Relaxed point defects in Sr2ZnO3 (C2/c)

Each is one defect in a periodic cell, named by the atoms that it adds and removes. Nearby atoms may have rearranged, and its site needn't be the most stable one. Unless it was free, the lattice is the bulk crystal's, which may come from another functional.

Zn in place of one O atom (O35Sr24Zn13, charge +4), loosely relaxed in r2SCAN:
72
Lattice="-8.3896 -5.4444 0.0206 -8.3896 5.4444 0.0206 0.7975 0 -11.8824" pbc="T T T"
O -11.247 -0.904 -11.824
O -6.187 -4.406 -11.574
O -3.761 1.145 -11.558
O -8.974 1.176 -11.443
Sr -6.378 1.158 -11.249
Sr -12.038 1.343 -11.09
Sr -9.056 -4.228 -10.951
Zn -9.785 -0.295 -10.501
O -8.518 -1.819 -10.258
Sr -6.078 -2.344 -10.173
O -3.33 -1.865 -10.237
O -6.199 3.456 -10.247
Sr -9.082 3.263 -10.14
Sr -12.143 -2.373 -10.031
Zn -3.667 0.004 -9.988
Zn -14.588 -0.051 -9.908
O -5.772 0.062 -9.176
O -7.787 -5.131 -8.889
Zn -7.79 -0.51 -8.888
O -13.189 1.024 -8.886
O -2.388 1.025 -8.909
O -9.806 0.056 -8.606
Zn -0.991 -0.05 -7.879
Sr -3.44 -2.372 -7.757
Zn -11.919 0 -7.801
Sr -9.501 -2.348 -7.614
O -12.255 -1.868 -7.551
Sr -6.503 3.259 -7.649
O -7.057 -1.821 -7.528
O -9.387 3.456 -7.543
Zn -5.794 -0.289 -7.282
Sr -6.515 -4.227 -6.836
Sr -3.539 1.343 -6.701
Sr -9.215 1.162 -6.538
O -6.626 1.173 -6.345
O -9.407 -4.407 -6.213
O -11.84 1.143 -6.232
O -4.338 -0.9 -5.965
O -6.562 4.42 -5.552
O -9.551 -1.133 -5.497
Sr -9.154 4.325 -4.975
Sr -6.782 -1.212 -4.915
Sr -12.139 -1.046 -4.945
O -6.232 -3.491 -4.382
O -3.601 2.003 -4.353
O -9.061 1.951 -4.245
Zn -3.87 0.064 -4.141
Sr -12.201 2.315 -4.105
Sr -6.538 2.267 -4.083
Sr -9.489 -3.206 -4.048
Zn -9.362 0.04 -3.924
Zn -14.879 0.074 -3.915
O -2.615 -1.089 -3.191
O -8.193 -5.308 -2.954
O -8.195 -1.243 -2.952
O -5.429 0.068 -3.04
O -10.961 0.069 -2.87
O -13.773 -1.091 -2.712
Zn -7.024 0.039 -1.98
Zn -1.506 0.075 -1.99
Sr -6.898 -3.207 -1.857
Zn -12.518 0.061 -1.765
Sr -9.849 2.267 -1.824
Sr -4.184 2.313 -1.801
O -7.328 1.95 -1.66
O -12.786 2.002 -1.555
O -10.153 -3.49 -1.523
Sr -9.607 -1.21 -0.991
Sr -4.251 -1.041 -0.96
Sr -7.233 4.325 -0.93
O -6.834 -1.135 -0.41
O -9.82 4.42 -0.354

Zn in place of one O atom (O35Sr24Zn13, charge -2), loosely relaxed in r2SCAN:
72
Lattice="-8.3896 -5.4444 0.0206 -8.3896 5.4444 0.0206 0.7975 0 -11.8824" pbc="T T T"
O -6.474 -4.377 -11.605
O -3.676 1.013 -11.556
O -8.929 1.015 -11.48
Sr -11.335 0.929 -10.864
Sr -6.336 1.092 -10.914
Sr -8.879 -4.191 -10.826
O -9.655 -1.971 -10.643
Sr -5.6 -2.434 -10.428
O -3.099 -2.017 -10.353
O -5.931 3.501 -10.403
Sr -11.907 -2.392 -10.15
Zn -3.384 -0.091 -9.952
Zn -14.569 -0.046 -9.973
Sr -8.959 3.196 -9.98
Zn -8.628 -0.519 -9.724
O -13.199 0.974 -9.015
O -2.204 1.056 -8.9
O -4.945 -0.218 -8.784
O -7.629 1.665 -8.763
O -7.725 5.153 -8.806
O -10.354 0.12 -8.732
Zn -7.161 -1.948 -8.198
Zn -12.054 -0.072 -7.834
Zn -0.975 -0.049 -7.819
Zn -6.69 0.222 -7.808
Sr -3.764 -2.323 -7.704
Sr -6.383 3.293 -7.714
Sr -9.772 -2.28 -7.619
O -12.293 -1.993 -7.481
O -9.808 3.532 -7.379
Sr -6.511 -4.451 -6.827
Sr -3.799 1.042 -6.785
Sr -9.257 1.19 -6.838
O -9.334 -4.378 -6.192
O -12.239 1.042 -6.212
O -6.186 1.261 -6.154
O -9.748 -1.075 -5.508
O -3.96 -1.126 -5.529
O -6.821 4.354 -5.541
Sr -12.17 -1.161 -4.998
Sr -6.48 -1.051 -5.001
Sr -9.367 4.303 -5.003
O -6.309 -3.458 -4.349
O -9.073 1.962 -4.335
O -3.45 1.96 -4.327
Sr -9.384 -3.154 -4.114
Sr -12.204 2.263 -4.081
Sr -6.604 2.325 -4.073
Zn -14.968 0.082 -3.978
Zn -9.392 0.076 -3.988
Zn -3.711 0.067 -3.975
O -13.765 -1.144 -2.996
O -8.157 -1.119 -3.009
O -8.188 -5.325 -2.932
O -2.562 -1.168 -2.945
O -10.988 0.19 -2.863
O -5.336 0.171 -2.922
Sr -7.008 -3.17 -1.854
Zn -12.682 0.106 -1.898
Zn -6.998 0.086 -1.918
Zn -1.401 0.081 -1.855
Sr -4.169 2.276 -1.769
Sr -9.719 2.287 -1.737
O -10.078 -3.463 -1.593
O -7.283 1.977 -1.563
O -12.921 1.997 -1.522
Sr -9.828 -1.128 -0.876
Sr -4.14 -1.133 -0.9
Sr -6.971 4.308 -0.854
O -6.83 -1.114 -0.422
O -12.723 -1.049 -0.359
O -9.704 4.369 -0.279

Zn in place of one O atom (O35Sr24Zn13, charge -4, atomic moments summing to 0.9 μB), loosely relaxed in r2SCAN:
72
Lattice="-8.3896 -5.4444 0.0206 -8.3896 5.4444 0.0206 0.7975 0 -11.8824" pbc="T T T"
O -14.065 0.956 -11.751
O -9.069 1.056 -11.573
O -3.553 1.051 -11.478
Sr -9.413 -4.113 -10.97
Sr -6.157 1.038 -10.957
Sr -11.679 1.11 -11.014
O -3.166 -2.072 -10.503
O -8.508 -1.904 -10.472
O -5.952 3.376 -10.509
Sr -6.102 -2.417 -10.097
Sr -11.991 -2.056 -10.055
Zn -8.903 -0.086 -9.962
Zn -14.528 -0.033 -10.05
Sr -9.114 3.198 -10.039
Zn -3.264 -0.047 -9.701
O -5.116 -0.244 -9.063
O -7.766 1.12 -8.9
O -13.047 1.253 -8.924
O -2.509 1.888 -8.865
O -10.456 -0.282 -8.814
Zn -7.858 -5.072 -8.749
Zn -1.529 -0.01 -7.999
Sr -3.65 -2.239 -7.763
Zn -12.119 -0.056 -7.841
Zn -6.584 -0.093 -7.849
Sr -9.238 -2.412 -7.691
Sr -6.743 3.182 -7.689
O -9.588 3.157 -7.351
O -6.764 -1.965 -7.33
O -12.774 -1.792 -7.303
Sr -9.331 0.95 -6.808
Sr -3.885 1.269 -6.847
Sr -6.121 -4.242 -6.701
O -6.543 1.035 -6.215
O -11.952 1.05 -6.186
O -1.544 1.027 -6.094
O -4.062 -1.113 -5.588
O -9.603 -1.195 -5.511
O -6.79 4.352 -5.465
Sr -9.32 4.294 -5.242
Sr -6.506 -1.18 -5.005
Sr -12.207 -1.12 -4.981
O -6.102 -3.521 -4.31
O -9.093 1.909 -4.298
O -3.757 2.024 -4.262
Sr -9.611 -3.192 -4.05
Zn -3.761 0.077 -4.064
Sr -6.598 2.25 -4.118
Sr -12.028 2.313 -4.136
Zn -9.326 -0.001 -3.987
Zn -14.998 0.064 -3.916
O -2.499 -1.104 -3.1
O -8.165 -1.237 -2.956
O -10.968 0.029 -2.967
O -8.174 -5.077 -2.861
O -5.375 0.024 -2.946
O -13.851 -1.135 -2.836
Sr -6.742 -3.155 -1.851
Zn -7.008 0.008 -1.914
Zn -12.595 0.058 -1.883
Zn -1.453 0.082 -1.935
Sr -9.816 2.249 -1.786
Sr -4.314 2.275 -1.736
O -10.273 -3.493 -1.565
O -7.284 1.913 -1.607
O -12.61 2.004 -1.648
Sr -9.781 -1.171 -0.902
Sr -7.172 4.295 -0.87
Sr -4.163 -1.12 -0.804
O -12.235 -1.132 -0.369
O -6.755 -1.148 -0.373
O -9.744 4.344 -0.385

Zn in place of one O atom (O35Sr24Zn13, charge +3, atomic moments summing to 0.7 μB), relaxed in r2SCAN:
72
Lattice="-8.3896 -5.4444 0.0206 -8.3896 5.4444 0.0206 0.7975 0 -11.8824" pbc="T T T"
O -6.421 -4.36 -11.561
O -8.983 1.136 -11.457
O -3.67 1.112 -11.54
Sr -6.16 1.154 -11.179
Sr -8.998 -4.286 -11.005
Sr -11.747 1.195 -11.018
O -8.792 -1.937 -10.276
O -3.069 -1.894 -10.341
O -6.051 3.455 -10.286
Sr -8.937 3.28 -10.158
Sr -11.893 -2.29 -10.089
Sr -6.223 -2.308 -10.111
Zn -14.54 -0.039 -9.967
Zn -3.452 -0.028 -9.957
Zn -8.979 -0.046 -9.949
O -7.713 -5.373 -8.853
O -5.172 -0.063 -8.9
O -2.208 1.11 -8.939
O -13.305 1.162 -8.949
O -10.456 0.285 -8.786
Zn -7.113 0.153 -8.33
Sr -3.347 -2.5 -7.944
Zn -0.949 -0.044 -7.875
Zn -12.163 -0.013 -7.845
Sr -9.383 -2.241 -7.748
Sr -6.539 3.302 -7.71
O -12.389 -1.889 -7.548
O -6.932 -1.816 -7.502
O -9.384 3.441 -7.529
Zn -5.396 -0.706 -7.022
Sr -6.532 -4.233 -6.828
Sr -3.491 1.352 -6.809
O -6.632 0.945 -6.564
Sr -9.42 1.13 -6.607
O -9.357 -4.332 -6.253
O -12.043 1.128 -6.233
O -3.959 -1.008 -5.869
O -6.659 4.407 -5.607
O -9.575 -1.111 -5.524
Sr -12.24 -1.053 -4.985
Sr -9.28 4.322 -5.021
Sr -7.021 -1.205 -4.871
O -6.383 -3.45 -4.385
O -3.669 1.982 -4.403
O -9.031 1.936 -4.321
Zn -3.894 0.071 -4.09
Sr -6.566 2.245 -4.142
Sr -12.341 2.348 -4.097
Sr -9.561 -3.215 -4.038
Zn -14.995 0.089 -3.974
Zn -9.494 0.06 -3.916
O -5.583 -0.027 -3.174
O -2.677 -1.109 -3.108
O -8.268 -5.31 -2.992
O -11.118 0.252 -2.962
O -13.857 -1.134 -2.914
O -8.385 -1.191 -2.846
Zn -1.522 0.068 -1.969
Zn -7.09 0.012 -1.94
Zn -12.709 0.085 -1.877
Sr -7.018 -3.166 -1.785
Sr -9.792 2.287 -1.843
Sr -4.273 2.318 -1.787
O -7.253 1.943 -1.624
O -10.224 -3.493 -1.538
O -12.932 1.992 -1.509
Sr -9.917 -1.147 -0.85
Sr -4.26 -1.115 -0.911
Sr -7.122 4.337 -0.933
O -9.708 4.369 -0.385
O -6.816 -1.097 -0.341
O -12.439 -1.048 -0.279

Zn in place of one O atom (O35Sr24Zn13, charge -1, atomic moments summing to 0.5 μB), relaxed in r2SCAN:
72
Lattice="-8.3896 -5.4444 0.0206 -8.3896 5.4444 0.0206 0.7975 0 -11.8824" pbc="T T T"
O -6.459 -4.356 -11.586
O -3.663 1.034 -11.55
O -8.961 1.006 -11.442
Sr -6.309 1.189 -11.011
Sr -8.897 -4.292 -10.874
Sr -11.444 1.006 -10.902
Sr -5.722 -2.366 -10.35
O -9.361 -2.014 -10.448
O -3.176 -2.004 -10.374
O -5.797 3.545 -10.424
Sr -11.787 -2.362 -10.175
Zn -3.419 -0.086 -9.954
Zn -14.54 -0.036 -9.973
Sr -9.05 3.208 -9.988
Zn -8.674 -0.307 -9.673
O -13.243 1.03 -8.968
O -2.223 1.035 -8.897
O -7.626 1.721 -8.885
O -7.737 5.18 -8.852
O -10.394 0.207 -8.754
O -4.939 -0.281 -8.741
Zn -7.128 -1.937 -7.969
Zn -6.691 0.278 -8.004
Zn -12.069 -0.062 -7.834
Zn -0.97 -0.05 -7.817
Sr -6.392 3.317 -7.754
Sr -3.724 -2.354 -7.695
Sr -9.792 -2.312 -7.651
O -12.293 -1.986 -7.491
O -9.769 3.522 -7.38
Sr -6.484 -4.484 -6.778
Sr -3.85 1.031 -6.792
Sr -9.213 1.193 -6.812
O -9.315 -4.382 -6.199
O -12.229 1.028 -6.196
O -6.34 1.182 -6.246
O -9.665 -1.078 -5.548
O -3.991 -1.13 -5.545
O -6.791 4.323 -5.53
Sr -12.138 -1.151 -4.983
Sr -6.513 -1.076 -4.991
Sr -9.353 4.299 -4.996
O -3.495 1.942 -4.352
O -6.309 -3.481 -4.337
O -9.059 1.953 -4.336
Sr -9.395 -3.171 -4.112
Sr -12.22 2.261 -4.079
Sr -6.592 2.291 -4.104
Zn -3.73 0.044 -3.984
Zn -14.958 0.059 -3.959
Zn -9.381 0.064 -3.988
O -13.772 -1.16 -2.952
O -2.575 -1.177 -2.95
O -8.181 -1.148 -2.986
O -8.19 -5.31 -2.927
O -5.371 0.132 -2.94
O -10.997 0.182 -2.915
Zn -12.651 0.09 -1.896
Zn -7.03 0.072 -1.924
Zn -1.418 0.06 -1.872
Sr -6.999 -3.166 -1.841
Sr -4.182 2.261 -1.798
Sr -9.744 2.257 -1.747
O -10.11 -3.492 -1.553
O -7.288 1.976 -1.568
O -12.907 1.974 -1.491
Sr -4.184 -1.135 -0.908
Sr -6.995 4.323 -0.878
Sr -9.858 -1.154 -0.808
O -12.486 -1.079 -0.362
O -6.858 -1.087 -0.386
O -9.671 4.336 -0.294

Zn in place of one O atom (O35Sr24Zn13, charge -3, atomic moments summing to 0.3 μB), loosely relaxed in r2SCAN:
72
Lattice="-8.3896 -5.4444 0.0206 -8.3896 5.4444 0.0206 0.7975 0 -11.8824" pbc="T T T"
O -14.083 0.978 -11.763
O -9.082 1.077 -11.568
O -3.523 1.056 -11.479
Sr -9.387 -4.108 -11.041
Sr -11.69 1.126 -11.021
Sr -6.115 1.044 -10.945
O -8.555 -1.901 -10.459
O -5.922 3.398 -10.492
O -3.106 -2.041 -10.427
Sr -6.138 -2.411 -10.097
Zn -14.535 -0.035 -10.094
Sr -11.96 -2.077 -10.044
Zn -8.911 -0.066 -9.972
Sr -9.06 3.196 -10.049
Zn -3.22 -0.029 -9.727
O -5.04 -0.253 -9.002
O -7.739 1.108 -8.909
O -13.131 1.191 -8.947
Zn -7.868 -5.037 -8.79
O -10.467 -0.268 -8.821
O -2.557 1.775 -8.825
Zn -6.571 -0.115 -7.854
Zn -1.451 0.049 -7.889
Sr -3.642 -2.254 -7.776
Zn -12.12 -0.05 -7.839
Sr -9.273 -2.374 -7.712
Sr -6.72 3.164 -7.676
O -6.799 -1.987 -7.36
O -12.766 -1.796 -7.326
O -9.599 3.19 -7.346
Sr -9.316 0.969 -6.801
Sr -3.928 1.255 -6.812
Sr -6.165 -4.261 -6.697
O -6.559 1.027 -6.224
O -11.986 1.074 -6.213
O -1.585 0.991 -6.072
O -4.068 -1.11 -5.608
O -9.609 -1.19 -5.527
O -6.78 4.346 -5.476
Sr -9.312 4.273 -5.183
Sr -6.52 -1.188 -5.011
Sr -12.21 -1.111 -4.983
O -6.112 -3.526 -4.33
O -9.087 1.903 -4.301
O -3.781 2.022 -4.271
Sr -9.618 -3.19 -4.053
Zn -3.766 0.067 -4.063
Sr -6.589 2.236 -4.111
Sr -12.045 2.313 -4.137
Zn -9.33 -0.006 -3.99
Zn -14.993 0.057 -3.92
O -2.509 -1.112 -3.09
O -8.168 -1.231 -2.951
O -10.975 0.032 -2.975
O -8.181 -5.088 -2.884
O -5.374 -0.007 -2.94
O -13.845 -1.131 -2.841
Sr -6.75 -3.145 -1.866
Zn -7.004 0.005 -1.904
Zn -12.593 0.064 -1.882
Zn -1.45 0.077 -1.944
Sr -9.807 2.252 -1.791
Sr -4.312 2.279 -1.744
O -10.268 -3.487 -1.582
O -7.266 1.911 -1.592
O -12.613 2.01 -1.635
Sr -9.794 -1.153 -0.91
Sr -7.147 4.296 -0.894
Sr -4.157 -1.123 -0.801
O -12.249 -1.121 -0.358
O -9.719 4.363 -0.375
O -6.748 -1.142 -0.349
